Relaxed structures: amorphous SiO2/HfO2 with an oxide layer of 75% Ti and 25% Pa

Each slab has the added oxide between SiO2 below and HfO2 above. Learned potentials melted, quenched and relaxed it. DFT then relaxed only its middle, for up to 12 steps.

A slab (Hf24O113Pa2Si24Ti6), relaxed in r2SCAN:
169
Lattice="10.5 0 0 0 10.5 0 0 0 29" pbc="T T F"
O 4.976 3.59 5.266
O 7.311 4.863 5.317
O 5.118 6.359 5.326
O 6.064 8.851 5.378
O 5.819 0.955 5.467
O 8.28 0.032 5.599
O 0.345 1.408 5.645
O 8.697 2.614 5.572
O 3.318 1.573 5.744
Si 5.746 4.946 5.782
Si 4.845 2.131 6.018
O 3.46 8.271 5.981
Si 6.719 10.214 6.003
Si 9.296 1.217 6.148
Si 8.514 4.124 6.13
O 9.864 5.05 6.075
Si 5.002 7.804 6.056
Si 1.825 1.175 6.322
O 1.703 10.051 6.328
O 1.164 7.209 6.533
Si 2.095 8.552 6.808
Si 0.31 5.913 7.107
O 5.679 4.941 7.415
O 5.481 2.404 7.528
O 1.847 2.175 7.61
O 7.958 3.794 7.626
O 6.62 9.999 7.64
O 5.318 7.782 7.656
O 9.252 0.925 7.778
O 1.253 4.799 7.84
Si 6.4 3.652 8.099
O 9.771 6.56 8.133
O 2.117 8.838 8.406
Si 1.799 3.466 8.589
Si 5.643 9.071 8.589
O 8.858 8.914 8.807
O 4.357 10.012 8.907
Si 8.903 0.018 9.089
O 3.339 3.923 9.132
Si 9.103 7.396 9.354
Si 2.992 9.449 9.591
O 6.065 3.644 9.653
O 7.75 6.576 9.734
O 0.966 3.209 9.919
O 7.605 0.41 10.009
O 10.197 0.352 9.978
Si 4.638 4.368 10.04
O 5.069 5.949 10.036
O 6.057 8.431 10.015
O 2.226 0.122 10.392
Si 6.334 6.881 10.486
O 3.2 8.223 10.614
O 10.004 7.532 10.713
Si 0.784 0.32 11.124
Si 0.863 3.236 11.528
O 4.465 3.873 11.55
Si 7.342 0.256 11.626
O 9.914 3.856 11.864
O 0.886 1.672 11.978
O 5.773 0.506 12.057
O 6.529 6.688 12.106
O 7.695 9.268 12.143
Si 2.917 8.023 12.189
Si 10.465 8.069 12.17
O 0.338 9.675 12.182
O 8.317 1.337 12.339
O 2.032 3.973 12.36
O 1.434 7.453 12.507
O 3.876 6.843 12.695
Si 3.55 3.614 12.837
O 3.181 9.497 12.867
Ti 8.961 2.872 13.05
Ti 4.37 0.366 13.184
O 3.631 2.018 13.227
O 9.507 7.844 13.446
O 7.468 3.868 13.46
Ti 5.37 6.412 13.585
Ti 7.643 8.291 13.727
O 5.549 8.345 13.93
O 4.204 4.556 13.988
O 10.237 2.527 14.314
O 7.092 6.64 14.801
O 7.735 9.561 14.925
O 4.6 0.067 15.003
Si 7.205 3.612 15.046
O 7.049 2.014 15.188
O 4.568 6.538 15.45
O 2.309 3.553 15.507
O 2.539 8.481 15.514
Pa 0.712 9.36 15.508
Ti 0.999 2.342 15.641
Hf 4.569 8.526 15.706
O 2.081 0.757 15.844
O 8.56 4.144 15.75
O 6.009 4.422 15.77
O 9.921 0.349 15.951
Hf 3.894 4.647 16.132
O 0.062 7.525 16.234
Hf 7.815 0.538 16.302
Ti 6.506 6.251 16.574
Hf 3.98 0.905 16.757
O 6.003 8.025 17.107
O 5.969 0.281 17.246
O 0.324 2.844 17.215
O 4.311 2.824 17.267
O 2.653 5.92 17.395
Hf 9.231 3.904 17.536
O 3.807 9.499 17.632
O 7.837 5.801 17.729
O 8.229 9.614 17.732
O 8.092 2.183 17.8
O 5.116 5.515 17.774
Hf 1.037 6.997 17.867
O 0.966 9.196 17.894
O 10.32 5.512 18.343
O 2.841 1.162 18.644
Hf 6.322 9.353 18.829
Hf 3.909 6.125 19.19
Hf 4.086 2.683 19.329
Hf 9.386 9.492 19.333
O 2.462 7.608 19.387
Pa 2.501 9.736 19.363
Hf 8.732 6.222 19.486
O 8.65 4.041 19.604
O 3.115 4.286 19.595
O 7.817 8.003 19.584
Hf 7.596 2.324 19.725
O 5.228 0.491 19.844
O 5.85 3.509 19.803
O 10.342 7.591 19.753
O 5.197 7.665 19.814
O 0.442 0.232 19.911
O 7.889 0.335 19.876
O 4.043 2.283 21.491
O 9.294 2.278 21.491
O 4.046 5.775 21.486
O 9.293 5.78 21.486
O 4.043 9.292 21.483
O 9.292 9.291 21.482
O 1.319 2.281 21.69
O 6.569 2.277 21.68
O 1.316 5.778 21.683
O 6.567 5.773 21.687
O 1.316 9.282 21.68
O 6.566 9.277 21.683
Hf 0.2 0.531 21.975
Hf 5.45 0.528 21.972
Hf 0.202 4.027 21.978
Hf 5.45 4.024 21.977
Hf 0.203 7.53 21.97
Hf 5.456 7.526 21.973
Hf 2.787 2.279 23.077
Hf 8.034 2.275 23.073
Hf 2.788 5.778 23.069
Hf 8.038 5.774 23.072
Hf 2.787 9.282 23.067
Hf 8.039 9.279 23.069
O 4.076 0.531 23.445
O 9.325 0.527 23.447
O 4.078 4.029 23.45
O 9.326 4.029 23.446
O 4.08 7.531 23.439
O 9.33 7.532 23.439
O 1.634 0.528 23.501
O 6.883 0.528 23.498
O 1.638 4.032 23.504
O 6.886 4.023 23.502
O 1.641 7.53 23.492
O 6.891 7.525 23.498

A slab (Hf24O113Pa2Si24Ti6), relaxed in r2SCAN:
169
Lattice="10.5 0 0 0 10.5 0 0 0 30" pbc="T T F"
O 4.485 0.013 5.195
O 4.401 7.62 5.257
O 4.502 2.638 5.741
O 2.312 8.982 5.835
Si 3.951 9.093 5.793
O 3.802 5.15 5.937
Si 5.057 1.201 6.192
O 6.688 1.162 6.357
Si 4.222 6.594 6.538
O 2.048 3.235 6.569
Si 3.596 3.694 6.585
O 0.42 6.954 6.972
Si 1.615 8.083 7.044
O 8.996 0.065 7.244
O 10.227 4.294 7.194
O 5.656 6.439 7.28
O 4.698 9.013 7.257
O 8.428 6.353 7.47
O 2.917 7.122 7.453
Si 7.608 0.792 7.673
O 4.47 0.941 7.709
Si 0.862 3.185 7.669
Si 9.959 5.845 7.711
O 0.916 9.347 7.845
O 0.477 1.61 7.852
Si 10.395 0.1 8.106
O 4.059 3.789 8.133
Si 6.963 6.134 8.172
Si 5.059 10.08 8.405
O 8.03 2.126 8.544
O 6.933 4.547 8.463
O 6.671 10.283 8.572
O 1.39 3.783 9.096
O 10.368 5.886 9.293
Si 7.192 3.232 9.366
O 6.939 7.16 9.374
O 9.856 10.341 9.629
O 5.763 2.569 9.713
Si 4.397 3.434 9.66
O 4.367 9.701 9.815
Si 0.835 4.904 10.181
O 3.252 2.53 10.367
O 4.759 4.855 10.402
O 7.91 3.639 10.739
Si 7.312 7.593 10.866
O 8.835 8.141 10.974
Si 9.348 9.71 11.016
O 1.903 5.718 11.106
O 10.406 4.137 11.244
O 4.31 7.39 11.192
O 6.425 8.87 11.19
Si 4.828 8.994 11.207
Si 5.086 5.954 11.523
O 8.212 0.111 11.739
O 6.666 6.335 11.728
Si 3.074 2.002 11.884
Si 9.025 3.719 11.897
O 2.059 8.408 11.946
O 2.343 0.564 12.002
O 0.027 9.871 12.072
O 4.541 2.283 12.51
Ti 2.572 6.777 12.522
O 4.552 9.848 12.518
O 9.234 2.293 12.613
Si 1.528 9.79 12.593
O 2.025 2.952 12.693
O 4.254 5.547 12.867
O 8.535 4.779 13.03
Si 8.476 0.956 13.088
O 6.99 1.216 13.754
O 3.827 7.914 13.896
Ti 5.441 2.17 14.082
O 1.783 6.49 14.144
Si 1.783 3.274 14.221
O 1.436 9.633 14.216
O 6.131 3.914 14.269
O 9.245 0.305 14.359
Ti 4.574 9.676 14.402
O 0.611 4.323 14.478
O 4.259 0.934 14.689
Ti 7.923 4.74 14.7
Hf 4.763 5.303 14.938
O 3.195 3.592 15.01
O 6.57 6.252 14.987
O 1.113 2.079 15.237
O 8.721 3.015 15.213
O 6.22 9.346 15.216
Ti 2.749 7.905 15.389
O 9.078 5.892 15.551
Hf 0.026 9.761 15.739
Si 10.114 2.583 15.897
Hf 0.505 5.75 15.938
O 8.77 8.949 16.039
O 3.499 9.387 15.95
O 6.066 2.095 16.107
Pa 7.429 0.581 16.213
O 3.892 6.691 16.183
O 0.928 7.815 16.174
O 9.758 1.168 16.713
Pa 6.986 7.72 16.654
O 5.229 4.687 16.784
Ti 2.389 3.104 16.956
O 0.125 3.689 16.974
O 2.295 4.893 17.119
O 7.899 4.109 17.664
O 3.948 2.786 17.78
O 6.965 9.564 17.752
O 0.417 9.728 17.786
Hf 6.183 3.251 18.009
O 0.06 6.129 17.978
O 7.366 1.448 18.132
O 1.71 1.733 18.129
O 7.924 6.924 18.147
Hf 4.03 5.766 18.173
Hf 0.849 7.891 18.547
O 5.347 7.315 18.556
O 2.799 7.737 18.574
Hf 9.542 4.48 18.757
O 4.743 10.366 18.783
Hf 10.214 0.86 18.94
Hf 3.438 1.355 19.233
O 5.715 4.83 19.268
O 9.359 2.569 19.524
Hf 6.614 0.187 19.695
O 5.611 2.094 19.833
O 3.119 5.281 19.783
Hf 6.787 6.436 19.875
Hf 4.081 8.677 19.915
O 8.7 10.407 19.971
O 0.557 4.258 20.247
O 8.491 5.359 20.187
O 0.354 8.346 20.333
O 0.738 1.022 20.585
O 6.071 8.82 20.578
O 3.241 2.597 20.749
O 3.122 10.411 20.691
O 8.424 7.754 20.936
Hf 2.325 4.517 21.374
Hf 10.192 2.756 21.491
O 3.339 7.838 21.491
O 5.874 6.386 21.716
Hf 9.751 6.281 21.767
Hf 9.678 9.587 21.753
O 5.841 0.639 21.94
Hf 5.003 2.681 21.86
O 1.296 6.009 22.085
Hf 2.199 0.918 22.32
O 9.389 4.343 22.366
Hf 7.062 7.961 22.401
O 9.348 1.175 22.463
O 1.447 2.846 22.492
O 4.081 4.47 22.594
O 0.914 9.973 22.623
O 6.869 3.05 22.658
O 10.327 7.884 22.871
Hf 1.919 8.042 22.875
O 8.004 9.64 23.019
O 3.916 1.66 23.144
O 8.125 6.383 23.108
Hf 7.637 1.299 23.578
Hf 4.723 6.183 23.617
O 3.036 9.774 23.576
Hf 4.955 10.226 23.557
O 5.521 8.254 23.727
Hf 7.761 4.426 23.792
O 2.969 6.915 24.119
O 6.107 5.184 24.591
O 6.195 0.607 24.748
O 8.36 2.77 24.697

A slab (Hf24O113Pa2Si24Ti6), relaxed in r2SCAN:
169
Lattice="10.5 0 0 0 10.5 0 0 0 29" pbc="T T F"
O 0.985 2.749 5.16
O 1.237 5.369 5.286
O 4.037 5.784 5.358
O 2.121 0.061 5.534
O 10.129 0.573 5.535
O 2.299 7.861 5.511
O 9.185 4.072 5.742
O 6.572 4.59 5.845
Si 2.515 6.272 5.834
O 8.583 8.67 5.839
Si 1.067 1.28 5.869
O 7.373 2.01 5.922
Si 0.334 4.105 5.857
O 6.233 7.219 5.905
Si 5.492 5.781 6.171
Si 7.741 3.559 6.373
Si 1.964 9.177 6.409
Si 9.562 9.841 6.447
O 6.373 9.893 6.379
Si 7.108 8.425 6.538
Si 7.122 0.737 6.937
O 0.416 9.106 6.959
O 1.441 1.63 7.438
O 8.574 0.166 7.464
O 0.587 4.054 7.458
O 2.531 6.176 7.452
O 5.068 5.57 7.732
O 2.905 9.26 7.735
O 7.752 3.458 8.029
O 3.155 3.699 8.002
O 7.347 8.009 8.097
O 6.284 1.317 8.193
Si 1.657 3.068 8.174
Si 3.575 5.255 8.286
Si 6.973 2.506 9.095
Si 2.834 9.686 9.276
O 3.309 0.717 9.508
Si 7.515 7.978 9.695
O 1.652 2.781 9.779
O 5.851 3.397 9.846
O 3.389 5.661 9.843
O 3.878 8.609 9.837
O 1.446 9.498 10.103
O 7.814 9.509 10.114
O 7.919 1.828 10.217
O 8.659 6.962 10.215
O 6.13 7.566 10.448
Si 2.709 1.799 10.574
Si 4.84 8.298 11.042
Ti 8.272 0.323 11.207
O 3.952 2.48 11.335
Si 5.289 3.372 11.365
Si 3.511 5.691 11.444
O 9.99 0.102 11.479
Si 1.043 10.167 11.547
O 1.89 1.036 11.717
Si 8.839 6.402 11.748
O 8.271 4.876 11.828
O 4.795 4.827 11.857
O 5.023 9.682 11.86
O 4.032 7.202 12.026
O 2.164 5.259 12.199
O 10.411 6.504 12.164
O 6.483 2.976 12.385
O 7.864 7.268 12.697
O 1.333 9.235 12.808
O 7.442 10.282 12.786
Si 7.542 4.058 13.04
Si 1.065 6.002 13.208
Si 5.903 10.002 13.202
O 8.705 3.308 13.887
O 5.369 0.745 14.048
O 6.718 5.022 14.042
O 2.087 7.016 13.988
O 5.814 8.561 13.986
O 0.312 5.116 14.335
Hf 3.969 7.521 14.327
O 9.621 8.226 14.273
Ti 7.901 8.049 14.361
Ti 0.621 9.332 14.554
O 9.876 0.251 14.738
O 1.878 0.205 15.143
Ti 9.656 4.032 15.285
Ti 5.648 1.607 15.661
O 5.261 3.3 15.677
O 4.598 6.38 15.719
O 3.752 8.906 15.715
O 7.584 6.941 15.806
O 0.173 2.735 15.896
O 7.813 9.457 15.86
Hf 6.314 5.223 15.963
O 7.505 1.608 16.072
O 0.931 8.374 16.068
Ti 8.943 0.431 16.174
Si 2.988 10.306 16.163
O 8.032 4.16 16.396
O 4.146 0.874 16.455
O 10.152 4.723 17.571
Hf 7.8 8.318 17.564
O 9.594 9.739 17.609
O 5.932 9.389 17.741
O 2.508 9.726 17.664
O 9.364 1.719 17.913
O 2.7 4.302 17.852
O 5.892 4.255 17.888
O 6.219 6.815 17.9
Pa 4.332 8.081 17.929
O 5.94 1.705 18.028
Hf 7.621 2.877 17.983
Pa 0.818 3.102 17.984
O 2.492 7.048 18.024
O 9.453 7.214 18.046
Hf 0.712 8.251 18.009
O 2.519 1.786 18.116
Hf 4.251 2.991 18.378
O 7.968 4.326 19.366
Hf 9.572 5.695 19.426
O 7.78 9.579 19.372
Hf 6.032 0.206 19.458
Hf 2.468 0.312 19.509
Hf 9.481 0.309 19.463
Hf 6.181 5.535 19.522
Hf 2.544 5.555 19.5
O 0.766 9.62 19.55
O 4.216 9.588 19.576
O 4.294 4.332 19.841
O 0.846 4.364 19.752
O 4.367 6.854 19.835
O 0.699 1.611 19.909
O 7.735 1.596 19.899
O 0.794 6.894 19.884
O 4.274 1.613 19.951
O 7.789 6.771 20.003
O 2.527 0.456 21.592
O 6.036 0.459 21.59
O 9.537 0.459 21.585
O 2.525 5.708 21.594
O 6.034 5.713 21.59
O 9.532 5.712 21.596
O 2.53 2.98 21.792
O 6.032 2.984 21.782
O 9.531 2.986 21.784
O 2.54 8.233 21.789
O 6.039 8.236 21.78
O 9.542 8.234 21.788
Hf 0.779 1.866 22.075
Hf 4.282 1.868 22.077
Hf 7.784 1.868 22.071
Hf 0.789 7.117 22.082
Hf 4.289 7.119 22.076
Hf 7.788 7.119 22.076
Hf 2.531 4.451 23.177
Hf 6.034 4.453 23.171
Hf 9.531 4.452 23.177
Hf 2.54 9.702 23.177
Hf 6.041 9.701 23.172
Hf 9.542 9.704 23.173
O 0.783 0.491 23.547
O 4.285 0.493 23.545
O 7.793 0.493 23.541
O 4.281 5.743 23.543
O 7.78 5.745 23.549
O 0.777 3.3 23.604
O 4.285 3.304 23.602
O 7.78 3.302 23.6
O 0.783 5.741 23.554
O 0.793 8.549 23.609
O 4.295 8.552 23.604
O 7.788 8.552 23.602

A slab (Hf24O113Pa2Si24Ti6), relaxed in r2SCAN:
169
Lattice="10.5 0 0 0 10.5 0 0 0 29" pbc="T T F"
O 5.09 1.649 5.183
O 2.459 2.173 5.198
O 3.092 10.142 5.165
O 7.808 2.2 5.447
O 2.63 7.328 5.472
Si 3.602 1.123 5.668
O 6.095 4.151 5.709
O 10.441 2.784 5.762
O 9.418 0.23 5.926
Si 6.279 2.517 5.899
O 2.141 4.635 5.856
O 0.182 6.115 5.918
Si 3.26 8.761 6.015
Si 1.507 3.139 6.095
Si 9.194 1.832 6.224
Si 1.749 6.162 6.248
O 4.846 8.746 6.239
O 8.343 5.433 6.355
O 9.32 8.074 6.482
Si 6.777 5.261 6.699
O 6.265 6.781 6.655
O 7.219 9.412 6.777
Si 9.443 6.507 6.854
Si 8.832 9.543 6.878
Si 6.088 8.315 7.145
O 3.617 1.126 7.299
O 6.202 2.205 7.498
O 2.619 8.9 7.493
O 1.699 2.822 7.69
O 8.988 1.961 7.849
O 1.749 6.509 7.856
O 6.53 4.688 8.199
Si 3.077 2.262 8.326
O 4.138 3.494 8.426
O 9.324 9.931 8.377
O 9.465 6.393 8.485
Si 5.746 3.326 8.576
Si 2.61 7.685 8.568
O 5.972 8.357 8.778
O 3.969 6.852 8.881
Si 9.354 0.88 9.033
O 0.342 1.188 9.515
O 2.854 1.777 9.821
Si 5.096 7.545 9.856
O 1.69 8.11 9.852
Si 9.42 5.814 9.986
O 6.396 3.075 10.097
O 8.801 4.324 10.15
O 8.427 0.669 10.342
O 5.717 6.208 10.475
Si 1.441 1.618 10.577
O 0.465 5.824 10.681
O 8.546 6.758 10.973
O 4.531 8.584 10.964
Si 7.636 3.62 11.073
Si 1.202 7.282 11.174
O 0.963 2.931 11.379
O 1.802 0.435 11.605
Si 8.572 0.903 11.944
O 8.449 2.525 11.971
O 10.475 7.978 12.023
Hf 5.218 5.258 12.077
O 2.492 7.032 12.07
O 7.039 4.589 12.229
O 4.381 3.429 12.38
Si 9.162 7.07 12.46
O 9.913 0.252 12.632
Ti 0.576 4.248 12.617
O 7.304 0.324 12.757
Hf 3.788 8.513 12.795
Si 1.02 0.018 12.973
O 4.306 0.318 13.008
O 4.835 6.792 13.123
O 9.736 5.688 13.163
O 2.131 4.282 13.334
O 8.049 7.681 13.447
O 1.889 9.276 13.498
Pa 3.345 2.31 13.67
Ti 5.94 0.194 13.924
O 1.356 1.341 13.93
O 10.233 3.442 14.066
O 5.582 8.889 14.116
Ti 6.753 7.493 14.804
O 5.066 1.935 14.862
Ti 9.524 5.037 15.164
O 5.513 6.201 15.414
O 0.507 6.011 15.552
O 6.665 0.262 15.719
Hf 0.459 2.276 15.654
O 3.559 10.399 15.723
O 2.351 2.947 15.754
O 8.146 6.054 15.757
O 0.406 0.224 16.018
O 2.973 6.818 16.229
O 7.199 8.323 16.349
O 9.576 3.662 16.41
Ti 4.941 0.813 16.464
Si 4.453 6.225 16.613
Si 1.455 6.492 16.751
Pa 1.949 10.053 17.156
O 4.17 4.8 17.369
O 0.791 7.882 17.373
O 6.29 1.831 17.718
O 1.047 1.985 17.689
Hf 7.391 10.236 17.726
O 3.632 1.458 17.775
O 1.498 5.169 17.765
Hf 7.576 6.795 17.776
O 5.309 7.023 17.774
O 5.363 9.93 17.787
O 6.97 4.777 17.918
Hf 2.753 3.33 17.954
O 8.754 1.245 18.159
O 3.033 8.804 18.185
Ti 7.618 3.109 18.338
O 8.507 8.692 18.484
O 9.374 6.329 18.623
Hf 10.342 8.207 19.224
O 0.584 10.16 19.189
Hf 10.372 1.688 19.262
O 9.292 3.456 19.298
Hf 5.191 5.256 19.335
Hf 5.067 1.337 19.426
O 4.133 3.344 19.437
Hf 0.174 5.005 19.359
Hf 4.669 8.545 19.402
O 1.399 3.297 19.718
O 6.71 10.42 19.749
O 6.734 6.723 19.751
O 6.682 3.124 19.853
O 3.976 6.688 19.865
O 1.092 6.764 19.871
O 3.944 10.321 20.036
O 0.227 1.521 21.421
O 5.476 1.516 21.432
O 0.222 5.017 21.421
O 5.472 5.011 21.434
O 0.224 8.519 21.422
O 5.473 8.507 21.434
O 2.756 1.516 21.616
O 8.004 1.514 21.626
O 2.752 5.02 21.619
O 7.999 5.011 21.634
O 2.753 8.519 21.618
O 8.002 8.513 21.629
Hf 1.638 3.267 21.9
Hf 6.887 3.261 21.921
Hf 1.637 6.768 21.902
Hf 6.887 6.762 21.92
Hf 1.639 10.268 21.902
Hf 6.891 10.264 21.916
Hf 4.222 1.514 23.013
Hf 9.479 1.515 23.011
Hf 4.221 5.016 23.015
Hf 9.479 5.012 23.013
Hf 4.221 8.515 23.015
Hf 9.477 8.514 23.012
O 0.275 3.268 23.378
O 3.075 3.267 23.429
O 5.517 3.262 23.393
O 8.332 3.261 23.446
O 0.273 6.766 23.379
O 3.075 6.769 23.434
O 5.518 6.76 23.393
O 8.333 6.766 23.442
O 0.273 10.27 23.377
O 3.074 10.266 23.437
O 5.517 10.264 23.384
O 8.331 10.266 23.442

A slab (Hf24O113Pa2Si24Ti6), relaxed in r2SCAN:
169
Lattice="10.5 0 0 0 10.5 0 0 0 29" pbc="T T F"
O 4.387 8.602 5.181
O 2.157 7.042 5.321
O 7.006 9.18 5.346
O 1.742 9.541 5.399
O 4.971 0.527 5.591
O 9.665 8.575 5.609
Si 2.89 8.423 5.757
Si 5.517 9.542 5.898
O 5.868 2.868 6.036
O 10.315 5.756 6.001
O 10.125 0.453 6.129
O 2.182 4.626 6.061
O 7.888 6.806 6.105
O 8.047 4.34 6.206
Si 8.16 8.385 6.18
Si 0.329 9.527 6.219
O 3.144 2.26 6.344
Si 1.388 6 6.299
Si 4.702 1.822 6.503
O 0.4 2.81 6.52
Si 8.85 5.644 6.67
Si 1.938 3.24 6.824
Si 7.188 3.207 6.928
Si 9.874 1.693 7.101
O 8.286 2.009 7.083
O 3.113 8.473 7.374
O 5.635 9.435 7.511
O 1.496 6.551 7.83
O 8.072 8.752 7.774
O 0.643 9.047 7.757
O 4.987 1.571 8.095
O 8.966 5.626 8.293
Si 1.843 8.073 8.298
O 1.97 3.516 8.409
O 6.578 3.609 8.397
O 10.328 1.296 8.585
Si 6.776 9.222 8.638
Si 5.55 2.623 9.221
Si 8.358 6.783 9.431
O 6.934 7.702 9.427
O 3.552 5.659 9.508
O 6.984 10.484 9.507
Si 2.89 4.144 9.604
O 4.214 3.262 9.834
O 9.588 7.775 9.857
O 1.756 8.094 9.888
Si 9.996 1.529 10.192
O 4.447 8.007 10.531
O 6.327 2.077 10.55
O 9.6 3.034 10.705
O 8.099 5.81 10.681
Si 4.195 6.428 10.809
Si 0.408 7.796 10.787
O 1.954 4.136 10.926
Si 6.909 0.607 11.03
O 8.639 0.866 10.982
O 0.775 0.984 11.003
O 5.546 5.754 11.355
O 0.518 6.326 11.457
O 5.769 10.067 11.594
Si 4.521 9.056 11.777
Si 1.722 5.376 11.938
Si 7.058 5.657 11.884
O 0.43 8.947 11.907
O 3.119 9.848 11.888
O 3.091 6.246 11.999
Ti 8.367 2.756 12.067
O 7.255 4.12 12.347
Ti 1.44 10.432 12.325
O 7.143 1.234 12.762
O 7.438 6.668 13.11
O 4.735 8.176 13.136
O 2.651 1.563 13.216
O 1.414 4.903 13.45
O 9.208 2.824 13.651
O 0.688 10.39 14.089
Si 6.93 0.827 14.311
O 5.567 10.422 14.56
Pa 3.84 1.593 14.689
O 8.172 10.436 14.838
Ti 7.744 6.604 14.907
Hf 4.541 8.443 15.019
O 3.123 9.888 15.014
O 7.568 4.824 15.111
O 6.896 2.186 15.227
Ti 8.72 3.453 15.283
O 3.203 3.642 15.416
Pa 1.675 5.089 15.47
O 9.34 7.237 15.51
O 10.21 4.506 15.592
O 3.056 7.135 15.658
O 6.258 7.511 15.696
Ti 1.392 10.273 15.701
O 2.042 1.44 16.031
Si 8.998 0.364 16.133
O 9.694 1.839 16.119
O 10.106 9.799 16.59
O 4.533 1.302 16.822
O 8.046 0.74 17.433
O 1.596 4.044 17.431
O 7.931 6.184 17.434
O 1.061 6.583 17.41
O 4.632 8.857 17.419
O 1.81 9.299 17.399
O 8.145 3.368 17.529
Hf 9.594 7.465 17.5
O 7.91 8.676 17.64
Hf 6.289 2.277 17.663
Hf 2.883 2.423 17.749
O 4.692 3.568 17.727
O 4.556 6.313 17.657
Hf 2.879 7.528 17.78
Hf 6.281 7.386 17.852
O 0.928 1.609 18.22
Ti 9.682 2.115 18.202
O 6.19 0.752 19.027
Hf 8.057 4.844 19.026
O 3.027 0.819 19.07
Hf 1.084 5.059 19.104
O 9.774 6.037 19.12
Hf 7.959 9.997 19.102
Hf 4.54 10.051 19.073
Hf 1.084 10.235 19.081
Hf 4.562 4.937 19.154
O 2.768 6.106 19.337
O 9.964 8.803 19.299
O 9.546 0.794 19.448
O 6.363 5.978 19.385
O 6.458 3.41 19.493
O 9.875 3.513 19.466
O 2.823 3.524 19.566
O 6.264 8.708 19.556
O 2.888 8.751 19.562
O 1.093 4.618 21.197
O 4.593 4.619 21.198
O 8.095 4.616 21.197
O 1.101 9.869 21.192
O 4.6 9.864 21.193
O 8.094 9.868 21.195
O 1.094 2.093 21.39
O 4.596 2.091 21.384
O 8.091 2.09 21.388
O 1.09 7.342 21.391
O 4.594 7.339 21.394
O 8.098 7.338 21.385
Hf 2.845 3.208 21.677
Hf 6.343 3.21 21.679
Hf 9.842 3.208 21.679
Hf 2.843 8.455 21.676
Hf 6.347 8.456 21.677
Hf 9.843 8.458 21.676
Hf 1.095 0.62 22.777
Hf 4.596 0.62 22.775
Hf 8.093 0.622 22.779
Hf 1.089 5.87 22.782
Hf 4.591 5.87 22.784
Hf 8.094 5.872 22.781
O 2.848 9.825 23.148
O 6.347 9.827 23.15
O 9.848 9.831 23.144
O 2.848 1.766 23.2
O 6.342 1.771 23.206
O 9.842 1.771 23.206
O 2.841 4.574 23.152
O 6.341 4.578 23.154
O 9.842 4.578 23.152
O 2.838 7.017 23.206
O 6.347 7.019 23.204
O 9.84 7.022 23.211
